Relaxed surfaces of N10Zr10O (P3)

Miller indices refer to the conventional cell with roughly a = 5.6 Å, c = 28.7 Å. A slab's termination, or an adsorbate's site, needn't be the most stable one. Unless it was free, the lattice is the bulk crystal's, which may come from another functional.

A (01-12) slab (90 N, 9 O and 90 Zr atoms), relaxed in r2SCAN with the first 73 atoms held:
189
Lattice="5.5775 0 0 0 30.4741 0 0 0 28.7063" pbc="T T F"
N 0 22.736 11.73
Zr 2.789 7.046 11.881
N 0.931 17.164 11.894
N 4.677 6.029 12.044
Zr 2.789 27.087 11.973
N 0 11.526 12.081
Zr 3.721 21.494 12.151
N 1.946 0.97 12.265
Zr 4.65 15.934 12.304
N 0.931 25.809 12.394
Zr 1.83 10.31 12.465
N 1.862 20.234 12.562
N 2.789 14.696 12.719
Zr 3.78 30.114 12.665
Zr 4.638 24.508 12.818
N 3.611 9.109 12.874
Zr 0 18.961 12.991
O 0.833 3.897 13.098
N 1.872 28.767 13.109
Zr 0.935 13.358 13.169
N 2.789 23.246 13.257
Zr 2.789 2.631 13.356
N 3.717 17.674 13.42
Zr 0 27.525 13.524
N 2.789 12.022 13.613
Zr 0.933 22.001 13.667
N 4.563 1.481 13.794
N 1.99 6.627 13.834
Zr 1.859 16.445 13.835
Zr 0 5.993 13.931
N 3.712 26.322 13.928
Zr 4.681 10.822 13.999
Zr 0.903 0.131 14.133
N 4.649 20.747 14.096
N 0 15.209 14.245
Zr 1.878 25.023 14.359
O 3.902 4.36 14.483
N 0.971 9.655 14.51
Zr 2.789 19.472 14.518
N 4.642 29.281 14.647
Zr 3.718 13.866 14.689
Zr 2.789 8.425 14.815
N 0 23.778 14.777
Zr 0 2.998 14.932
N 0.929 18.186 14.95
Zr 2.789 28.11 15.026
N 0 12.532 15.14
N 1.858 1.944 15.179
Zr 3.711 22.513 15.199
N 4.488 7.122 15.313
Zr 4.646 16.954 15.358
N 0.934 26.833 15.457
Zr 1.855 11.349 15.573
N 1.855 21.256 15.619
Zr 3.683 0.675 15.762
Zr 2.789 5.611 15.756
N 2.789 15.72 15.772
O 0.843 4.817 15.85
N 3.784 10.107 15.86
Zr 4.64 25.54 15.903
Zr 0 19.987 16.044
Zr 0.925 14.379 16.224
N 1.853 29.784 16.153
N 2.789 24.267 16.311
Zr 0 8.577 16.462
N 3.72 18.695 16.475
N 1.889 7.56 16.625
Zr 0 28.619 16.554
N 2.789 13.057 16.662
Zr 0.933 23.026 16.732
N 4.734 2.502 16.846
Zr 1.861 17.465 16.885
N 3.72 27.34 16.975
N 3.098 10.281 7.66
Zr 0.745 19.912 7.682
Zr 1.727 14.447 7.846
N 4.77 30.047 7.894
Zr 4.703 8.995 7.985
N 3.505 24.182 8.017
N 4.659 18.74 8.078
N 0.083 13.286 8.247
Zr 0.652 28.683 8.223
N 0.804 7.847 8.328
Zr 1.868 23.003 8.343
Zr 2.902 17.505 8.429
Zr 3.885 11.891 8.634
N 5.573 21.661 8.619
N 4.631 27.279 8.676
O 3.703 2.457 8.776
N 0.96 16.098 8.813
Zr 5.379 1.176 8.925
Zr 2.968 25.949 8.89
N 0.005 10.546 9.07
Zr 3.715 20.429 9.099
Zr 1.918 9.369 9.239
N 1.695 30.395 9.23
Zr 4.66 14.897 9.257
N 4.745 5.088 9.445
N 0.96 24.659 9.385
N 1.816 19.176 9.456
Zr 3.664 29.059 9.541
Zr 2.976 4.334 9.567
N 2.744 13.688 9.604
Zr 4.674 23.419 9.625
N 3.841 8.226 9.739
O 1.106 2.841 9.881
Zr 0.043 17.852 9.871
Zr 0.088 6.886 10.021
N 1.83 27.683 9.976
Zr 0.944 12.384 10.14
N 2.766 22.251 10.157
Zr 2.679 1.429 10.327
N 3.705 16.695 10.33
Zr 0.045 26.486 10.4
N 2.815 11.053 10.54
Zr 0.933 20.928 10.616
N 4.567 0.386 10.661
N 1.724 5.61 10.7
Zr 1.886 15.431 10.794
N 3.723 25.274 10.804
Zr 4.672 9.797 11.043
N 4.631 19.699 11.016
Zr 0.034 4.159 11.181
N 1.047 8.609 11.219
N 0.005 14.206 11.196
Zr 0.859 29.565 11.185
O 3.59 3.324 11.344
Zr 1.873 23.984 11.343
Zr 2.764 18.46 11.409
Zr 3.71 12.871 11.644
N 4.637 28.206 11.573
Zr 4.634 11.85 17.024
N 4.653 21.78 17.173
Zr 0.969 1.159 17.285
N 0.022 16.258 17.281
N 0.79 10.618 17.413
Zr 1.83 26.06 17.39
Zr 2.795 20.518 17.528
O 3.55 5.315 17.681
Zr 3.77 14.931 17.704
N 4.655 30.286 17.7
Zr 0.064 4.197 17.907
N 5.552 24.816 17.897
N 0.959 19.215 18.06
Zr 2.762 29.101 18.079
N 0.05 13.591 18.194
Zr 3.679 23.611 18.312
N 4.739 8.084 18.36
Zr 4.634 18.033 18.441
N 1.736 2.997 18.478
Zr 2.699 7.422 18.512
N 0.945 27.817 18.554
Zr 3.687 1.654 18.704
Zr 1.979 12.493 18.727
N 2.846 16.786 18.841
N 1.885 22.29 18.773
O 1.126 5.812 19.126
Zr 4.602 26.609 19.086
N 3.736 11.256 19.174
Zr 1.016 15.456 19.206
Zr 0.079 21.003 19.243
N 1.851 0.338 19.281
Zr 5.546 10.051 19.378
N 2.744 25.389 19.354
N 3.725 19.835 19.488
N 4.662 3.474 19.622
Zr 2.868 4.501 19.581
Zr 5.523 29.59 19.609
N 2.906 14.176 19.734
N 1.635 8.637 19.845
Zr 0.753 24.129 19.774
Zr 1.716 18.479 20.029
Zr 4.819 13.016 20.051
N 4.667 22.72 20.081
N 3.65 28.413 20.07
O 3.612 6.286 20.243
Zr 5.355 7.313 20.173
N 0.041 17.154 20.218
Zr 0.601 2.081 20.26
N 0.978 11.597 20.411
Zr 1.828 27.045 20.396
Zr 2.897 21.439 20.481
N 4.58 0.745 20.631
Zr 3.907 15.986 20.607
Zr 2.773 10.071 20.692
N 0.185 25.865 20.705
N 1.221 20.287 20.879
N 4.507 9.035 21.021
Zr 2.886 30.179 21.037

A (01-13) slab (90 N, 9 O and 90 Zr atoms), relaxed in r2SCAN with the first 75 atoms held:
189
Lattice="5.5775 0 0 -2.7888 32.3315 0 0 0 28.6338" pbc="T T F"
N 2.789 12.535 11.82
N 1.853 30.477 11.818
Zr -1.866 23.144 11.904
N 0 15.779 11.995
N 1.946 1.403 12.052
Zr -0.938 26.24 12.172
N 0.929 18.825 12.271
Zr -0.897 11.401 12.373
Zr 0 29.38 12.38
O 0.833 4.418 12.462
N 1.855 21.959 12.498
Zr 3.78 0.142 12.636
Zr 3.718 14.512 12.624
N 1.99 7.225 12.804
Zr -0.932 17.664 12.849
N 2.789 25.038 12.756
Zr 2.789 3.202 12.897
Zr 0 6.611 12.989
N 0.971 10.318 13.044
N -1.858 28.174 12.978
Zr 0 20.763 13.098
N 0 13.255 13.26
Zr 0.933 23.869 13.349
N -0.917 31.203 13.267
N 2.789 16.501 13.434
N 4.563 2.126 13.494
Zr 2.789 9.143 13.521
Zr 1.849 26.947 13.583
N 3.72 19.545 13.708
O 3.902 5.073 13.767
Zr 1.855 12.145 13.857
N -0.927 22.679 13.935
Zr 2.789 30.033 13.854
Zr 0.903 0.836 14.02
Zr 0.925 15.237 14.071
N 4.488 7.924 14.197
N 0 25.759 14.195
N 3.784 10.956 14.317
Zr 1.861 18.386 14.289
Zr 0 3.788 14.405
N 0.924 28.899 14.424
Zr 2.789 21.48 14.54
N 2.789 13.991 14.692
N 1.853 31.93 14.716
N 1.858 2.78 14.799
Zr -1.855 24.585 14.778
Zr 2.789 6.492 14.85
N 0 17.22 14.875
Zr -0.911 27.675 15.035
O 0.843 5.719 15.056
Zr 0 9.528 15.129
N 0.928 20.267 15.147
Zr -0.958 12.841 15.245
Zr 0 30.825 15.258
N 1.889 8.544 15.435
N 1.861 23.404 15.381
Zr 3.723 15.958 15.51
Zr 3.683 1.606 15.555
N 2.789 26.501 15.625
Zr -0.93 19.109 15.732
N 0.822 11.71 15.82
N -1.855 29.622 15.866
Zr 0 22.202 15.979
N 1.853 0.31 16.136
N 0 14.699 16.138
Zr 0.923 25.309 16.222
N 2.789 17.944 16.313
N 4.734 3.568 16.37
Zr 1.851 28.405 16.49
N 3.718 20.99 16.589
Zr 1.892 13.566 16.691
Zr 2.789 31.545 16.698
O 3.621 6.583 16.78
N -0.934 24.124 16.816
Zr 0.929 16.677 16.942
N 0.309 10.568 7.635
N -1.219 28.44 7.697
Zr 1.667 24.061 7.972
N 2.028 31.614 7.953
Zr 2.023 9.484 8.125
N 3.504 16.718 8.128
Zr 2.795 27.212 8.158
O 3.779 2.38 8.403
Zr 0.977 12.395 8.434
Zr -1.984 30.293 8.418
N 0.004 22.947 8.534
Zr 1.907 15.528 8.616
N 0.913 25.927 8.634
Zr 5.426 1.032 8.679
N 4.797 5.115 8.658
N 3.718 8.217 8.815
N 2.818 11.205 8.928
Zr 2.829 18.524 8.859
Zr 3.034 4.351 8.958
N 1.863 28.966 9.014
N 0.017 14.323 9.106
Zr -1.767 21.728 9.084
N -1.026 32.246 9.183
Zr -0.19 6.997 9.27
Zr -0.846 10.059 9.345
Zr -0.944 24.761 9.29
Zr -0.022 27.84 9.336
O 1.18 2.913 9.404
N 0.988 17.366 9.404
N 1.894 20.45 9.616
Zr 0.908 30.952 9.714
N 1.697 5.782 9.828
N 1.056 8.839 9.844
Zr 3.731 13.098 9.809
Zr -0.888 16.179 9.809
N 2.755 23.541 9.824
Zr 2.748 1.549 10.063
N -1.893 26.727 10.071
Zr 0.108 19.283 10.24
N 0.011 11.852 10.365
Zr 0.983 22.309 10.416
N -0.941 29.716 10.372
N 4.622 0.582 10.535
Zr 0.161 4.335 10.472
N 2.807 15.073 10.523
Zr 1.865 25.458 10.71
O 3.653 3.652 10.816
Zr 2.7 7.476 10.76
N 3.724 18.106 10.776
Zr 1.852 10.731 10.984
N -0.921 21.231 11.022
Zr 2.794 28.604 10.994
N 4.697 6.556 11.11
Zr 0.939 13.808 11.216
N -0.014 24.317 11.297
Zr -1.893 31.739 11.257
N 3.609 9.599 11.525
Zr 1.866 16.919 11.451
N 0.914 27.416 11.54
Zr 2.829 20.036 11.677
Zr 0.977 2.307 16.929
N -0.793 9.327 17.084
Zr 1.849 19.825 17.148
N 0.002 27.241 17.097
Zr 0.065 5.38 17.174
Zr 2.717 8.744 17.349
N 3.762 12.463 17.367
Zr 2.787 22.932 17.375
N 0.91 30.334 17.364
N 4.639 1.032 17.611
N 2.778 15.43 17.632
Zr -1.855 26.057 17.618
N 1.788 4.279 17.804
N 0.002 18.694 17.765
Zr 0.097 11.374 17.869
Zr -0.996 29.176 17.964
O 1.165 7.184 18.139
N 0.919 21.715 18.06
Zr 3.692 2.996 18.287
Zr -0.926 14.389 18.331
Zr 3.72 17.432 18.32
N 1.874 24.836 18.307
Zr -0.056 32.304 18.33
N 1.676 10.093 18.533
N 2.777 27.955 18.593
Zr 2.907 5.936 18.738
N 0.966 13.207 18.655
N -1.918 31.125 18.719
Zr -0.952 20.538 18.795
Zr -0.082 23.654 18.837
N 4.697 4.866 19.031
Zr -0.168 8.759 18.973
N 1.823 1.82 19.067
N 0.015 16.224 19.061
O 3.646 7.793 19.204
Zr 2.995 11.784 19.247
N 2.776 19.376 19.181
Zr 0.978 26.756 19.248
Zr 1.675 29.916 19.346
Zr -0.045 0.596 19.508
Zr 1.896 14.936 19.537
N -1.863 22.48 19.455
N 4.607 10.608 19.557
Zr 0.782 3.674 19.699
Zr 0.967 18.194 19.668
N -0.956 25.565 19.679
N -0.002 28.57 19.838
N 3.475 13.735 19.961
Zr 1.835 21.213 19.951
N 1.124 31.762 20.014
Zr 2.779 24.424 20.22
N 0.237 19.999 20.441
Zr -1.797 27.38 20.409
N 2.132 26.227 20.959

A (11-23) slab (120 N, 12 O and 120 Zr atoms), relaxed in r2SCAN with the first 112 atoms held:
252
Lattice="9.6605 0 0 -4.8303 30.0889 0 0 0 28.1014" pbc="T T F"
Zr -1.661 28.162 11.718
Zr 4.887 28.164 11.727
N 8.065 7.391 11.849
Zr 1.605 28.189 11.811
Zr 3.22 4.002 11.974
N 1.51 7.432 11.992
N 4.916 7.439 12.015
Zr 6.44 3.099 12.235
N -1.61 13.078 12.25
N -0.051 29.74 12.177
N 1.61 13.075 12.251
N 4.83 13.078 12.25
N -3.269 29.788 12.342
N 3.319 29.763 12.257
N 0.001 15.833 12.419
N 3.218 15.833 12.42
N 6.441 15.834 12.422
Zr -0.036 8.897 12.488
Zr 3.242 8.89 12.465
Zr 6.454 8.907 12.524
N -1.614 18.685 12.564
N 1.611 18.684 12.558
N 4.834 18.686 12.565
N -3.22 21.497 12.716
N 0 21.476 12.722
N 3.22 21.476 12.722
Zr 0 1.114 12.81
Zr 3.22 0.968 12.852
N -1.604 24.333 12.865
N 1.608 24.33 12.858
N 4.826 24.333 12.867
N -1.61 10.381 13.03
N 1.61 10.367 13.035
N 4.83 10.366 13.035
N -0.011 27.065 13.033
N 3.231 27.065 13.033
N -3.22 27.071 13.051
O 1.772 2.581 13.263
O 4.674 2.578 13.253
N 6.382 5.082 13.43
O 8.044 2.656 13.522
Zr 0.005 11.977 13.536
Zr 3.217 11.976 13.532
Zr 6.438 11.979 13.541
N 0.168 5.134 13.612
N 3.111 5.163 13.709
Zr -1.609 14.845 13.672
Zr 1.611 14.846 13.676
Zr 4.828 14.846 13.674
Zr 0 17.653 13.829
Zr 3.22 17.654 13.829
Zr 6.44 17.658 13.827
Zr -1.604 20.476 13.983
Zr 1.611 20.473 13.973
Zr 4.824 20.476 13.983
Zr 1.61 6.723 14.089
Zr -0.017 23.274 14.129
Zr 3.236 23.274 14.127
Zr 4.83 6.361 14.194
Zr -3.219 23.282 14.154
Zr -1.61 26.142 14.275
Zr 1.61 26.068 14.296
Zr 4.83 26.144 14.274
Zr 0.056 28.94 14.405
Zr 3.169 28.937 14.396
N 3.234 8.166 14.528
Zr -3.226 28.964 14.49
Zr 8.05 4.777 14.653
N 0.086 8.214 14.694
N 6.34 8.207 14.671
N -0.051 0.427 14.856
N 3.319 0.45 14.936
Zr 1.61 3.874 14.914
N 0 13.853 14.929
N 3.22 13.854 14.929
N 6.44 13.851 14.929
N 6.392 0.474 15.021
Zr 8.072 9.665 15.143
N -1.612 16.609 15.099
N 1.611 16.609 15.101
N 4.831 16.608 15.097
Zr 1.624 9.682 15.203
Zr 4.795 9.672 15.167
N 0.003 19.461 15.244
N 3.216 19.461 15.243
N 6.441 19.459 15.237
N -1.61 22.251 15.401
N 1.61 22.273 15.395
N 4.83 22.252 15.401
Zr 8.05 1.744 15.531
Zr 4.83 1.89 15.489
N -3.222 25.106 15.536
N -0.004 25.109 15.546
N 3.226 25.108 15.543
N 0 11.141 15.714
N 6.44 11.143 15.713
N 3.22 11.157 15.709
N -1.599 27.841 15.712
N 1.61 27.846 15.73
N 4.819 27.841 15.712
O -0.156 3.353 15.932
O 6.602 3.356 15.942
N 1.552 5.857 16.109
O 3.214 3.431 16.201
Zr -1.613 12.751 16.211
Zr 1.608 12.754 16.22
Zr 4.836 12.753 16.215
N 4.998 5.91 16.291
N 7.941 5.938 16.388
Zr -0.003 15.621 16.353
Zr 3.221 15.62 16.35
Zr 6.442 15.622 16.355
N 1.609 22.664 7.765
N 3.237 25.736 7.914
N -0.01 25.762 7.915
N -3.219 25.861 7.951
N 6.401 3.901 8.191
N 0.199 3.584 8.462
Zr 1.606 24.632 8.545
N 3.027 3.758 8.565
Zr 1.572 5.241 8.691
Zr -1.636 24.798 8.704
Zr 4.869 24.784 8.702
Zr 4.821 4.808 8.9
Zr 0.08 21.837 8.862
Zr 3.14 21.836 8.862
Zr -3.22 21.766 8.969
N 3.154 6.807 9.058
Zr 0.044 27.406 9.182
Zr 3.177 27.372 9.173
Zr -3.218 27.589 9.182
Zr 7.928 3.41 9.289
N 0.074 6.683 9.489
N 6.304 6.748 9.473
N 4.711 28.878 9.51
N -1.463 28.969 9.548
Zr 1.575 2.559 9.569
N 1.583 29.039 9.591
Zr 8.056 8.026 9.837
Zr 4.748 8.05 9.875
Zr 1.615 8.084 9.974
N -1.612 15.083 10.014
N 1.61 15.084 10.015
N 4.83 15.081 10.016
N -1.616 20.725 9.988
N 1.61 20.736 10.007
N 4.836 20.724 9.987
N 0.005 23.543 10.129
N 3.214 23.538 10.133
N -3.218 23.552 10.128
Zr 8.118 0.188 10.248
Zr 4.773 0.313 10.212
N -0.021 9.598 10.32
N 6.427 9.614 10.339
N -1.606 26.303 10.316
N 1.608 26.277 10.335
N 4.829 26.283 10.319
N 3.204 9.642 10.357
O 6.666 1.837 10.483
O -0.13 1.72 10.65
N 1.558 4.389 10.768
Zr 6.441 14.076 10.848
O 3.284 1.871 10.881
Zr -0.003 14.087 10.851
Zr 3.22 14.084 10.853
N 5.006 4.36 10.998
Zr -1.62 11.109 10.953
Zr 1.598 11.132 10.962
Zr 4.838 11.12 10.953
N 7.93 4.414 11.118
Zr -1.612 16.784 11.113
Zr 1.611 16.788 11.113
Zr 4.832 16.784 11.112
Zr -0.021 19.752 11.247
Zr 3.242 19.753 11.246
Zr 6.44 19.735 11.267
Zr 6.43 5.926 11.422
Zr -0.013 5.589 11.5
Zr -1.628 22.524 11.467
Zr 1.608 22.528 11.49
Zr 4.849 22.524 11.466
Zr -3.221 25.264 11.567
Zr 0.016 25.333 11.555
Zr 3.205 25.33 11.559
Zr 1.611 18.415 16.542
Zr 0.019 7.357 16.643
Zr 6.425 7.55 16.645
Zr -1.599 18.412 16.554
Zr 4.82 18.411 16.553
Zr -3.22 21.218 16.632
Zr -0.002 21.203 16.644
Zr 3.222 21.203 16.643
Zr 1.611 23.952 16.85
Zr -1.651 29.758 16.95
Zr -1.584 24.127 16.999
Zr 4.805 24.13 16.997
Zr -0.041 26.931 16.995
Zr 3.277 26.944 16.997
Zr -4.748 29.789 16.988
Zr -3.22 26.831 17.136
Zr 1.619 29.786 17.129
Zr 3.233 5.349 17.204
N 8.054 8.934 17.306
N 1.478 9.012 17.311
N 4.948 9.067 17.321
N 4.734 1.188 17.473
N 8.283 1.202 17.547
Zr 6.506 4.488 17.55
N -1.611 14.612 17.616
N 1.61 14.609 17.616
N 4.832 14.611 17.616
N 1.635 1.183 17.798
Zr 3.222 10.437 17.753
Zr -0.01 10.509 17.774
Zr 6.446 10.556 17.774
N 0.004 17.364 17.806
N 3.216 17.359 17.806
N 6.441 17.367 17.796
Zr -0.02 2.798 17.955
N -1.614 20.209 17.976
N 1.61 20.205 17.983
N 4.834 20.21 17.975
N -3.22 22.997 18.027
N -1.561 25.93 17.969
N 4.784 25.924 17.971
N 0.006 23.028 18.064
N 3.215 23.024 18.06
Zr 3.198 2.49 18.161
O 1.803 4.01 18.418
O 4.649 4.209 18.432
N -1.605 11.929 18.504
N 1.617 11.894 18.464
N 4.817 11.898 18.459
O 8.086 3.936 18.608
Zr -0.004 13.517 18.784
Zr 3.22 13.497 18.769
Zr 6.443 13.529 18.784
Zr -1.608 16.231 19.214
Zr 1.613 16.219 19.209
Zr 4.824 16.221 19.212
Zr -0.001 19.238 19.243
Zr 3.222 19.236 19.241
Zr 6.44 19.242 19.237
Zr -1.605 21.894 19.354
Zr 1.61 21.891 19.358
Zr 4.825 21.894 19.355
N 0 15.188 19.999
N 3.22 15.168 19.99
N 6.441 15.197 20
N -3.22 21.032 20.292
N -0.001 21.021 20.299
N 3.222 21.021 20.297

A (01-11) slab (90 N, 9 O and 90 Zr atoms), relaxed in r2SCAN with the first 99 atoms held:
189
Lattice="5.5775 0 0 -2.7888 29.3032 0 0 0 31.1665" pbc="T T F"
Zr -0.94 23.633 11.726
Zr 3.718 12.828 11.91
N 2.789 22.317 11.962
N 0 11.44 12.147
Zr 0.933 21.023 12.172
N 4.734 1.267 12.264
Zr 1.855 10.204 12.39
N -0.928 19.717 12.4
N 3.784 8.932 12.479
Zr -1.797 29.193 12.451
Zr 2.789 18.393 12.618
N 1.872 27.793 12.679
N 1.889 6.298 12.837
Zr 0 7.328 12.835
N 0.929 17.054 12.843
Zr 0 26.502 12.895
Zr -0.932 15.774 13.054
N -1.865 25.25 13.106
N 2.789 14.49 13.27
Zr 1.878 23.9 13.328
O 3.621 4.027 13.544
Zr 0.925 13.095 13.506
N 0 22.604 13.546
Zr 0 2.737 13.602
N 2.789 11.721 13.733
Zr -1.866 21.289 13.766
N 1.774 1.532 13.854
Zr -0.958 10.46 13.922
Zr 3.692 0.145 13.978
N 1.855 19.982 13.984
N 0.822 9.209 14.138
Zr 0 18.662 14.205
N -0.936 28.06 14.278
N 3.72 17.319 14.429
Zr 2.789 26.845 14.47
Zr 1.861 16.04 14.642
Zr 2.789 5.967 14.694
N 4.778 6.609 14.698
N 0.934 25.516 14.696
N 0 14.753 14.858
Zr -0.938 24.169 14.934
O 1.113 4.268 14.984
Zr 3.723 13.36 15.093
N 2.789 22.848 15.138
Zr 2.789 2.852 15.215
N 4.647 1.773 15.295
N 0 11.972 15.323
Zr 0.933 21.556 15.36
Zr 1.892 10.726 15.517
N -0.927 20.247 15.569
Zr 0.894 0.428 15.671
N 3.76 9.494 15.839
Zr 2.789 18.922 15.794
N 1.853 28.322 15.844
Zr 0 8.23 15.948
N 0.928 17.585 16.016
Zr 0 27.108 16.058
N 1.699 6.866 16.236
Zr -0.93 16.306 16.234
N -1.858 25.78 16.274
O 3.632 4.506 16.407
Zr 0 5.305 16.437
N 2.789 15.021 16.446
Zr 1.849 24.429 16.49
Zr 0.929 13.625 16.674
N 0 23.113 16.726
N 2.789 12.236 16.911
Zr -1.855 21.819 16.936
N 1.946 2.063 17.028
Zr 3.78 0.686 17.215
N 0.995 9.728 17.243
Zr -0.934 11 17.154
N 1.861 20.514 17.165
Zr 0 19.189 17.382
N -0.917 28.589 17.443
N 4.677 7.094 17.601
Zr 2.789 8.124 17.599
N 3.718 17.85 17.608
Zr 2.789 27.298 17.659
Zr 1.857 16.57 17.818
N 0.924 26.046 17.87
N 0 15.287 18.034
Zr -0.911 24.697 18.093
O 0.833 4.824 18.308
Zr 3.714 13.891 18.27
N 2.789 23.401 18.31
Zr 2.789 3.533 18.366
N 0 12.518 18.497
Zr 0.923 22.086 18.53
N 4.563 2.329 18.619
Zr 0.903 0.941 18.742
Zr 1.83 11.256 18.686
N -0.934 20.778 18.748
N 3.611 10.006 18.902
Zr 2.789 19.458 18.969
N 1.853 28.856 19.042
N 0.931 18.115 19.193
Zr 0 27.641 19.234
Zr -0.927 16.836 19.406
N 1.946 0.572 7.7
Zr 0.581 28.456 7.788
N -1.033 27.031 8.027
Zr 2.721 25.709 8.192
N 0.884 24.461 8.426
Zr -0.984 23.127 8.666
N 2.77 21.806 8.86
Zr 2.592 1.97 8.979
N 4.463 0.694 9.086
O 0.925 3.284 9.057
Zr 0.913 20.504 9.113
Zr -1.962 28.641 9.18
N -0.93 19.19 9.301
N 1.798 27.214 9.402
Zr 2.811 17.887 9.579
Zr -0.064 26 9.619
N 0.953 16.538 9.758
N -1.901 24.693 9.882
Zr -0.879 15.206 9.982
N 1.99 5.802 10.079
Zr 1.817 23.356 10.054
O 3.911 3.475 10.16
Zr 0.224 4.999 10.151
N 2.868 13.998 10.208
N -0.018 22.047 10.312
Zr -0.102 2 10.414
Zr 1.322 12.592 10.387
Zr -1.863 20.742 10.491
N 1.779 0.936 10.576
N 2.839 11.154 10.69
N 1.858 19.437 10.756
Zr -0.863 9.996 10.889
Zr 0.003 18.097 10.929
Zr 0.845 28.873 10.901
N -0.973 27.495 11.093
Zr 2.612 7.387 11.243
N 0.868 8.646 11.224
N 3.751 16.778 11.193
Zr 2.766 26.276 11.272
N 4.467 6.074 11.425
Zr 1.898 15.504 11.395
N 0.93 24.958 11.524
Zr 2.914 4.522 11.643
N 0.038 14.211 11.616
O 0.828 3.753 11.724
N 1.995 7.356 19.408
Zr -0.066 6.738 19.484
N -1.878 26.319 19.49
N 2.822 15.55 19.602
O 3.918 4.985 19.796
Zr 1.848 25.011 19.793
N 1.85 2.598 19.949
Zr 0.971 14.16 19.877
Zr 0.045 3.656 19.983
N -0.003 23.678 19.965
N 2.797 12.768 20.099
Zr -0.933 11.565 20.242
Zr -1.855 22.38 20.229
Zr 3.365 1.134 20.331
N 1.872 21.051 20.387
N -1.016 29.089 20.489
N 0.967 10.252 20.584
Zr 2.883 9.062 20.738
Zr 0.018 19.727 20.665
Zr 2.778 27.931 20.731
N 3.767 18.396 20.839
N 0.869 26.554 20.928
O 0.825 5.288 20.962
N 4.459 7.652 21.015
Zr 2.601 6.249 21.06
Zr 1.92 17.119 21.055
Zr -0.936 25.277 21.126
N 0.069 15.821 21.273
N 2.78 23.917 21.407
Zr 3.791 14.413 21.467
Zr 0.932 22.59 21.58
N 0.028 13.034 21.793
N -0.913 21.293 21.843
N 3.761 10.571 22.045
Zr 2.823 19.957 22.01
Zr 1.816 11.753 22.053
N 1.814 7.842 22.152
Zr 0.189 9.04 22.182
N 0.986 18.634 22.274
Zr -0.854 17.303 22.504
N 2.913 16.082 22.672
Zr 1.341 14.736 22.961
N 2.837 13.244 23.16
N 0.66 10.694 23.45
Zr -0.96 11.945 23.35
